Relaxed structures: R-3m BaTiF6(11-20) on Cmcm InI(001)

3 cells of BaTiF6(11-20) on 3 of InI(001), with [1-10-1] along [100]; the film is strained by +4.7% and −3.9% in the plane and +0.5% along its normal. The learned potential PET-MAD placed the film on the substrate, for up to three pairs of terminations. DFT then relaxed up to 6 Å on each side of the interface, with the rest of the substrate held and the rest of the film rigid, and the same atoms of each slab alone.

The interface (15 Ba, 90 F, 30 I, 30 In and 15 Ti atoms), relaxed in r2SCAN+rVV10:
180
Lattice="4.8519 0 0 -2.426 18.9427 0 0 0 56" pbc="T T F"
I 2.421 1.629 7.596
I -0.005 7.943 7.596
I 2.421 14.257 7.596
In 2.417 4.804 7.7
In -0.009 11.119 7.7
In 2.417 17.433 7.7
In 0.014 1.176 9.847
In 2.44 7.491 9.847
In 0.014 13.805 9.847
I -0.004 4.383 9.942
I 2.422 10.697 9.942
I -0.004 17.012 9.942
I 2.426 1.847 12.337
In 2.426 5.055 12.337
I 0 8.162 12.337
In 0 11.369 12.337
I 2.426 14.476 12.337
In 2.426 17.684 12.337
In 0 1.259 14.692
I 0 4.467 14.692
In 2.426 7.573 14.692
I 2.426 10.781 14.692
In 0 13.888 14.692
I 0 17.095 14.692
I 2.426 1.847 17.048
In 2.426 5.055 17.048
I 0 8.162 17.048
In 0 11.369 17.048
I 2.426 14.476 17.048
In 2.426 17.684 17.048
In 0 1.259 19.403
I 0 4.467 19.403
In 2.426 7.573 19.403
I 2.426 10.781 19.403
In 0 13.888 19.403
I 0 17.095 19.403
I 2.426 1.847 21.759
In 2.426 5.055 21.759
I 0 8.162 21.759
In 0 11.369 21.759
I 2.426 14.476 21.759
In 2.426 17.684 21.759
In 0 1.259 24.114
I 0 4.467 24.114
In 2.426 7.573 24.114
I 2.426 10.781 24.114
In 0 13.888 24.114
I 0 17.095 24.114
I 2.484 1.862 26.435
I 0.004 8.207 26.393
I 2.377 14.481 26.412
In 2.39 5.02 26.488
In 0.08 11.377 26.522
In 2.467 17.648 26.526
In 2.449 7.577 28.621
In 0.112 1.27 28.753
In -0.204 13.842 28.759
I 0.002 4.503 28.889
I 0.035 17.042 28.917
I 2.31 10.776 29.046
F 2.913 1.159 30.645
F -1.755 14.517 30.826
F -0.808 8.3 30.956
F 1.66 7.051 31.147
F 0.688 13.289 31.202
F 0.456 1.972 31.329
F 1.899 18.512 32.107
Ti 3.781 1.376 32.236
F 3.676 5.921 32.2
F 2.785 12.215 32.209
F 3.24 3.18 32.289
Ti 2.975 7.649 32.315
Ba 0.082 10.76 32.298
Ti 2.081 13.943 32.26
F 1.412 15.7 32.287
Ba 0.992 4.516 32.37
F 2.279 9.389 32.412
Ba -0.776 17.091 32.39
F 2.371 0.72 33.302
F -1.439 14.563 33.45
F -0.572 8.226 33.55
F 1.855 7.01 33.693
F 1.018 13.387 33.707
F -0.076 1.746 33.785
F 2.105 3.865 34.729
F -0.319 5.051 34.7
F 1.246 10.296 34.732
F -1.15 11.4 34.685
F 0.465 16.543 34.725
F -1.942 17.702 34.702
Ba 1.319 1.334 35.985
Ti 3.333 4.475 36.022
Ba 0.506 7.648 35.995
F 3.143 9.056 35.951
Ti 2.51 10.811 36.009
Ba -0.319 13.933 35.978
F 2.357 15.369 35.956
Ti 1.704 17.11 36.015
F 1.06 18.857 35.977
F 3.973 2.734 36.067
F 2.693 6.219 36.053
F 1.906 12.569 36.073
F 2.101 3.89 37.295
F -0.292 5.053 37.295
F 1.292 10.204 37.295
F -1.1 11.367 37.295
F 0.484 16.518 37.295
F -1.909 17.681 37.295
F 2.504 0.733 38.404
F 0.114 1.895 38.404
F 1.696 7.048 38.404
F -0.695 8.209 38.404
F 0.887 13.362 38.404
F -1.503 14.523 38.404
Ti 3.735 1.314 39.696
F 3.101 3.071 39.696
Ba 0.905 4.472 39.695
F 3.56 5.87 39.696
Ti 2.926 7.628 39.696
F 2.293 9.386 39.696
Ba 0.096 10.786 39.695
F 2.751 12.185 39.696
Ti 2.118 13.942 39.696
F 1.484 15.7 39.696
Ba -0.713 17.1 39.695
F 1.942 18.499 39.696
F 2.505 0.733 40.988
F 0.113 1.895 40.989
F 1.697 7.047 40.988
F -0.696 8.21 40.989
F 0.888 13.361 40.988
F -1.505 14.524 40.989
F 2.1 3.89 42.097
F -0.291 5.052 42.097
F 1.291 10.205 42.097
F -1.099 11.366 42.097
F 0.483 16.519 42.097
F -1.908 17.68 42.097
Ba 1.309 1.315 43.389
F 3.964 2.713 43.389
Ti 3.331 4.471 43.389
F 2.697 6.228 43.389
Ba 0.5 7.629 43.389
F 3.155 9.027 43.389
Ti 2.522 10.785 43.389
F 1.888 12.543 43.389
Ba -0.308 13.943 43.389
F 2.347 15.342 43.389
Ti 1.713 17.099 43.389
F 1.08 18.857 43.389
F 2.11 3.895 44.676
F -0.304 5.045 44.679
F 1.301 10.209 44.676
F -1.113 11.36 44.679
F 0.493 16.523 44.676
F -1.921 17.674 44.679
F 2.564 0.716 45.816
F 0.063 1.91 45.823
F 1.756 7.03 45.816
F -0.746 8.224 45.823
F 0.947 13.344 45.816
F -1.554 14.539 45.823
Ba 0.909 4.475 46.986
Ba 0.1 10.789 46.986
Ba -0.708 17.104 46.986
Ti 3.736 1.312 47.198
F 3.008 3.054 47.213
F 3.654 5.883 47.209
Ti 2.928 7.626 47.198
F 2.2 9.368 47.213
F 2.845 12.197 47.209
Ti 2.119 13.941 47.198
F 1.391 15.682 47.213
F 2.037 18.511 47.209
F 2.521 0.617 48.373
F 0.089 2.002 48.383
F 1.712 6.932 48.373
F -0.719 8.316 48.383
F 0.903 13.246 48.373
F -1.528 14.631 48.383

The strained slab of R-3m BaTiF6(11-20) alone (15 Ba, 90 F and 15 Ti atoms), relaxed in r2SCAN+rVV10:
120
Lattice="4.8519 0 0 -2.426 18.9427 0 0 0 30.72" pbc="T T F"
F 2.602 0.494 6.656
F 0.165 1.932 6.739
F 1.801 6.786 6.657
F -0.637 8.219 6.746
F 0.987 13.116 6.658
F -1.45 14.55 6.739
F 2.99 3.009 7.737
F 2.18 9.319 7.708
F 1.376 15.636 7.733
Ti 3.732 1.278 7.859
Ti 2.917 7.589 7.862
Ti 2.115 13.904 7.86
F 3.657 5.862 8.04
F 2.858 12.176 8.012
F 2.052 18.494 8.001
Ba 0.91 4.426 8.132
Ba 0.105 10.736 8.134
Ba -0.704 17.052 8.133
F 2.482 0.734 9.205
F 1.652 7.067 9.202
F 0.862 13.367 9.206
F -0.024 1.949 9.284
F -0.852 8.278 9.288
F -1.642 14.579 9.284
F 2.181 3.818 10.384
F 1.373 10.131 10.383
F 0.558 16.448 10.387
F -0.231 4.983 10.459
F -1.044 11.301 10.455
F -1.858 17.618 10.452
Ba 1.31 1.286 11.62
F 2.689 6.171 11.638
Ba 0.499 7.598 11.623
F 1.879 12.485 11.644
Ba -0.306 13.915 11.622
F 1.07 18.801 11.647
Ti 3.348 4.432 11.732
Ti 2.54 10.747 11.732
Ti 1.73 17.063 11.732
F 3.97 2.683 11.769
F 3.162 8.999 11.772
F 2.354 15.315 11.766
F 2.1 3.89 12.997
F -0.293 5.053 12.997
F 1.291 10.204 12.997
F -1.101 11.367 12.997
F 0.483 16.518 12.997
F -1.91 17.681 12.997
F 2.503 0.733 14.105
F 0.113 1.895 14.105
F 1.695 7.048 14.105
F -0.696 8.209 14.105
F 0.886 13.362 14.105
F -1.504 14.524 14.105
Ti 3.734 1.314 15.397
F 3.1 3.071 15.397
Ba 0.904 4.472 15.397
F 3.559 5.87 15.397
Ti 2.925 7.628 15.397
F 2.292 9.386 15.397
Ba 0.095 10.786 15.397
F 2.75 12.185 15.397
Ti 2.117 13.943 15.397
F 1.483 15.7 15.397
Ba -0.714 17.101 15.397
F 1.941 18.499 15.397
F 2.504 0.733 16.69
F 0.112 1.896 16.69
F 1.696 7.047 16.69
F -0.697 8.21 16.69
F 0.887 13.361 16.69
F -1.506 14.524 16.69
F 2.099 3.89 17.798
F -0.291 5.052 17.798
F 1.29 10.205 17.798
F -1.1 11.366 17.798
F 0.482 16.519 17.798
F -1.909 17.681 17.798
Ba 1.308 1.315 19.09
F 3.963 2.713 19.09
Ti 3.33 4.471 19.09
F 2.696 6.228 19.091
Ba 0.499 7.629 19.09
F 3.155 9.028 19.09
Ti 2.521 10.785 19.09
F 1.887 12.543 19.091
Ba -0.309 13.943 19.09
F 2.346 15.342 19.09
Ti 1.712 17.1 19.09
F 1.079 18.857 19.091
F 2.109 3.895 20.377
F -0.305 5.046 20.381
F 1.3 10.209 20.377
F -1.114 11.36 20.381
F 0.492 16.523 20.377
F -1.922 17.674 20.381
F 2.563 0.716 21.517
F 0.062 1.91 21.524
F 1.755 7.03 21.517
F -0.747 8.225 21.524
F 0.946 13.344 21.517
F -1.555 14.539 21.524
Ba 0.908 4.475 22.687
Ba 0.099 10.79 22.687
Ba -0.709 17.104 22.687
Ti 3.735 1.312 22.9
F 3.007 3.054 22.914
F 3.653 5.883 22.911
Ti 2.927 7.627 22.9
F 2.199 9.368 22.914
F 2.844 12.197 22.911
Ti 2.118 13.941 22.9
F 1.39 15.683 22.914
F 2.036 18.511 22.911
F 2.52 0.618 24.075
F 0.088 2.002 24.084
F 1.711 6.932 24.075
F -0.72 8.317 24.084
F 0.902 13.246 24.075
F -1.529 14.631 24.084
